Relaxed structures: Fm-3m Na2S(111) on P21/m PbTi3O7(001)

3 cells of Na2S(111) on 2 of PbTi3O7(001), with [11-2] along [1-10]; the film is strained by −4.0% and −4.1% in the plane and +2.7% along its normal. The learned potential PET-MAD placed the film on the substrate, for up to three pairs of terminations. DFT then relaxed up to 6 Å on each side of the interface, with the rest of the substrate held and the rest of the film rigid, and the same atoms of each slab alone.

The interface (30 Na, 56 O, 8 Pb, 15 S and 24 Ti atoms), relaxed in r2SCAN+rVV10:
133
Lattice="3.8079 6.5848 0 -3.8079 6.5848 0 0 0 53.76" pbc="T T F"
O -0.954 7.757 7.315
O 2.854 7.757 7.315
Pb 0.947 2.668 7.567
Pb 0.947 9.253 7.567
O -0.954 4.562 8.474
Ti -0.957 6.394 8.521
Ti 2.851 6.394 8.521
O -0.954 11.147 8.474
O -2.86 6.572 8.811
O 0.948 6.572 8.811
O 0.948 2.515 9.879
O 0.948 9.1 9.879
O -0.955 7.141 10.337
O 2.852 7.141 10.337
Ti -2.859 7.363 10.604
Ti 0.949 7.363 10.604
Pb -0.955 3.824 10.725
Pb -0.955 10.409 10.725
O -2.86 5.472 11.327
O 0.949 5.472 11.327
O -2.859 7.718 12.499
O 0.949 7.718 12.499
Ti -2.856 5.727 13.12
Ti 0.952 5.727 13.12
O 0.952 3.81 13.408
O 0.952 10.395 13.408
O -0.952 5.806 13.524
O 2.856 5.806 13.524
Ti 0.952 2.176 14.088
Ti 0.952 8.76 14.088
O -0.952 1.917 14.55
O -0.952 8.502 14.55
O -2.856 6.678 14.998
O 0.952 6.678 14.998
Ti -0.952 6.419 15.46
Ti 2.856 6.419 15.46
O 0.952 2.789 16.024
O 0.952 9.374 16.024
O -0.952 4.785 16.14
O -0.952 11.37 16.14
Ti -0.952 2.868 16.428
Ti -0.952 9.453 16.428
O -0.952 7.479 17.052
O 2.856 7.479 17.052
O -0.952 3.151 18.226
O -0.952 9.736 18.226
Pb 0.952 4.875 18.476
Pb 0.952 11.46 18.476
Ti -0.952 7.86 19.008
Ti 2.856 7.86 19.008
O -2.856 8.067 19.295
O 0.952 8.067 19.295
O -0.952 6.071 19.496
O 2.856 6.071 19.496
O 0.952 4.048 20.665
O 0.952 10.633 20.665
O -0.952 2.053 20.866
O -0.952 8.638 20.866
Ti 0.952 2.26 21.153
Ti 0.952 8.844 21.153
Pb -0.952 5.244 21.684
Pb 2.856 5.244 21.684
O -2.856 6.969 21.935
O 0.952 6.968 21.935
O 0.937 2.642 23.108
O 0.949 9.21 23.112
Ti -2.845 7.247 23.733
Ti 0.944 7.236 23.739
O -2.786 5.326 23.996
O 0.871 5.325 24.023
O 2.859 7.261 24.118
O -0.954 7.322 24.169
Ti 0.85 3.69 24.677
Ti 1.024 10.291 24.662
O -0.972 10.207 25.043
O -0.963 3.441 25.128
O 0.948 8.115 25.626
O -2.843 8.183 25.587
Ti -0.96 7.832 26.14
Ti 2.872 7.822 26.084
O 0.976 10.838 26.612
O 0.907 4.293 26.72
Ti -1.002 10.89 26.757
O 2.982 6.217 26.857
O -1.029 6.295 26.989
Ti -1.063 4.246 27.232
O -0.91 2.356 27.507
O -0.921 9.164 27.484
Na -2.898 6.623 28.704
Na 0.902 8.189 28.827
Na 1.24 3.634 29.181
S -1.446 4.277 29.567
S 2.344 6.05 30.179
S -1.462 8.285 30.52
Na -0.155 6.129 31.146
Na -0.087 10.535 31.104
Na -0.233 1.634 31.199
Na 2.357 6.065 33.024
Na -1.427 3.935 33.217
Na -1.442 8.313 33.151
S -0.203 1.718 34.085
S -0.159 6.094 34.108
S -0.143 10.511 34.093
Na 1.101 3.913 35.098
Na -2.707 6.108 35.098
Na 1.101 8.303 35.098
Na -0.169 1.717 36.944
Na -0.169 6.106 36.944
Na -0.169 10.496 36.944
S 1.101 3.912 37.943
S -2.707 6.107 37.943
S 1.101 8.302 37.943
Na -1.437 3.913 38.939
Na 2.371 6.108 38.939
Na -1.437 8.303 38.939
Na 1.1 3.911 40.785
Na -2.708 6.107 40.785
Na 1.1 8.301 40.785
S -1.438 3.912 41.784
S 2.37 6.107 41.784
S -1.438 8.302 41.784
Na -0.169 1.716 42.776
Na -0.169 6.106 42.776
Na -0.169 10.496 42.776
Na -1.43 3.914 44.598
Na 2.378 6.109 44.598
Na -1.43 8.304 44.598
S -0.16 1.72 45.632
S -0.16 6.109 45.632
S -0.16 10.499 45.632
Na 1.107 3.913 46.577
Na -2.701 6.108 46.577
Na 1.107 8.303 46.577

The strained slab of Fm-3m Na2S(111) alone (30 Na and 15 S atoms), relaxed in r2SCAN+rVV10:
45
Lattice="3.8079 6.5848 0 -3.8079 6.5848 0 0 0 30.72" pbc="T T F"
Na 1.081 3.934 6.735
Na -2.726 6.128 6.733
Na 1.079 8.322 6.731
S -1.454 3.933 7.681
S 2.354 6.128 7.681
S -1.454 8.323 7.682
Na -0.187 1.737 8.709
Na -0.186 6.13 8.71
Na -0.184 10.516 8.71
Na -1.456 3.932 10.53
Na 2.354 6.125 10.528
Na -1.454 8.322 10.529
S -0.185 1.736 11.527
S -0.184 6.126 11.526
S -0.185 10.516 11.526
Na 1.086 3.932 12.51
Na -2.722 6.127 12.51
Na 1.086 8.322 12.51
Na -0.185 1.736 14.356
Na -0.185 6.126 14.356
Na -0.185 10.516 14.356
S 1.085 3.932 15.355
S -2.723 6.127 15.355
S 1.085 8.322 15.355
Na -1.453 3.932 16.351
Na 2.355 6.127 16.351
Na -1.453 8.322 16.351
Na 1.085 3.931 18.197
Na -2.723 6.126 18.197
Na 1.085 8.321 18.197
S -1.453 3.932 19.196
S 2.355 6.127 19.196
S -1.453 8.322 19.196
Na -0.185 1.736 20.188
Na -0.185 6.126 20.188
Na -0.185 10.516 20.188
Na -1.445 3.934 22.01
Na 2.363 6.128 22.01
Na -1.445 8.323 22.01
S -0.175 1.739 23.044
S -0.175 6.129 23.044
S -0.175 10.519 23.044
Na 1.092 3.933 23.989
Na -2.716 6.128 23.989
Na 1.092 8.323 23.989

The interface (30 Na, 56 O, 8 Pb, 15 S and 24 Ti atoms), relaxed in r2SCAN+rVV10:
133
Lattice="3.8079 6.5848 0 -3.8079 6.5848 0 0 0 53.76" pbc="T T F"
O -2.853 7.474 7.006
O 0.955 7.474 7.006
O 0.955 3.872 7.485
O 0.955 10.457 7.485
Ti -2.852 5.826 7.733
Ti 0.956 5.826 7.733
O -0.95 5.766 8.026
O 2.858 5.766 8.026
Ti 0.956 2.302 8.283
Ti 0.956 8.887 8.283
O -0.95 1.983 8.865
O -0.95 8.568 8.865
O -2.853 6.561 9.492
O 0.954 6.561 9.492
Ti -0.949 6.417 9.902
Ti 2.859 6.417 9.902
O 0.954 2.863 10.283
O 0.954 9.448 10.283
O -0.948 4.82 10.615
O -0.948 11.405 10.615
Ti -0.954 2.895 10.749
Ti -0.954 9.48 10.749
O -0.953 7.525 11.412
O 2.855 7.525 11.412
O -0.952 3.151 12.572
O -0.952 9.736 12.572
Pb 0.952 4.875 12.823
Pb 0.952 11.46 12.823
Ti -0.952 7.86 13.354
Ti 2.856 7.86 13.354
O -2.856 8.067 13.641
O 0.952 8.067 13.641
O -0.952 6.071 13.842
O 2.856 6.071 13.842
O 0.952 4.048 15.011
O 0.952 10.633 15.011
O -0.952 2.053 15.212
O -0.952 8.638 15.212
Ti 0.952 2.26 15.499
Ti 0.952 8.844 15.499
Pb -0.952 5.244 16.03
Pb 2.856 5.244 16.03
O -2.856 6.969 16.281
O 0.952 6.968 16.281
O 0.952 2.64 17.455
O 0.952 9.225 17.455
Ti -2.856 7.252 18.079
Ti 0.952 7.252 18.079
O -2.856 5.335 18.367
O 0.952 5.335 18.367
O -0.952 7.33 18.483
O 2.856 7.33 18.483
Ti 0.952 3.701 19.047
Ti 0.952 10.285 19.047
O -0.952 3.442 19.509
O -0.952 10.027 19.509
O -2.856 8.203 19.957
O 0.952 8.203 19.957
Ti -0.952 7.944 20.419
Ti 2.856 7.944 20.419
O 0.952 4.314 20.983
O 0.952 10.899 20.983
O -0.952 6.31 21.099
O 2.856 6.31 21.099
Ti -0.952 4.393 21.387
Ti -0.952 10.977 21.387
O -0.988 2.412 21.969
O -0.923 8.984 22.014
O -0.828 4.642 23.167
Pb 0.949 6.489 23.214
O -1.049 11.243 23.181
Pb -2.921 6.328 23.743
Ti -0.937 2.722 23.941
Ti -0.975 9.339 23.962
O 0.945 9.642 24.198
O 0.967 2.806 24.276
O 2.751 7.543 24.352
O -0.811 7.551 24.53
O -0.94 3.482 25.713
O -0.967 10.185 25.742
O -2.68 5.629 26.018
Ti 0.942 10.385 26.008
Ti 0.936 3.681 26.174
O 0.782 5.378 26.755
Pb -0.921 6.926 26.802
O 0.856 2.497 27.497
Pb 2.724 7.823 27.507
O 1.048 9.375 27.47
Na 1.215 5.313 29.116
Na -2.287 8.252 29.503
Na 1.209 10.314 29.467
S -1.186 5.88 30.34
S 2.646 8.02 30.274
S -1.164 10.278 30.713
Na 0.144 7.992 31.418
Na 0.093 12.488 31.439
Na 0.056 3.692 31.483
Na -1.184 5.873 33.284
Na 2.636 8.05 33.332
Na -1.166 10.25 33.381
S 0.073 3.666 34.32
S 0.111 8.039 34.316
S 0.105 12.466 34.327
Na 1.367 5.862 35.326
Na -2.441 8.057 35.326
Na 1.367 10.252 35.326
Na 0.096 3.666 37.172
Na 0.096 8.056 37.172
Na 0.096 12.445 37.172
S 1.366 5.862 38.171
S -2.442 8.057 38.171
S 1.366 10.251 38.171
Na -1.172 5.862 39.167
Na 2.636 8.057 39.167
Na -1.172 10.252 39.167
Na 1.366 5.861 41.013
Na -2.442 8.056 41.013
Na 1.366 10.251 41.013
S -1.172 5.862 42.012
S 2.636 8.056 42.012
S -1.172 10.251 42.012
Na 0.096 3.666 43.004
Na 0.096 8.055 43.004
Na 0.096 12.445 43.004
Na -1.164 5.863 44.826
Na 2.644 8.058 44.826
Na -1.164 10.253 44.826
S 0.106 3.669 45.86
S 0.106 8.059 45.86
S 0.106 12.448 45.86
Na 1.373 5.862 46.805
Na -2.435 8.057 46.805
Na 1.373 10.252 46.805
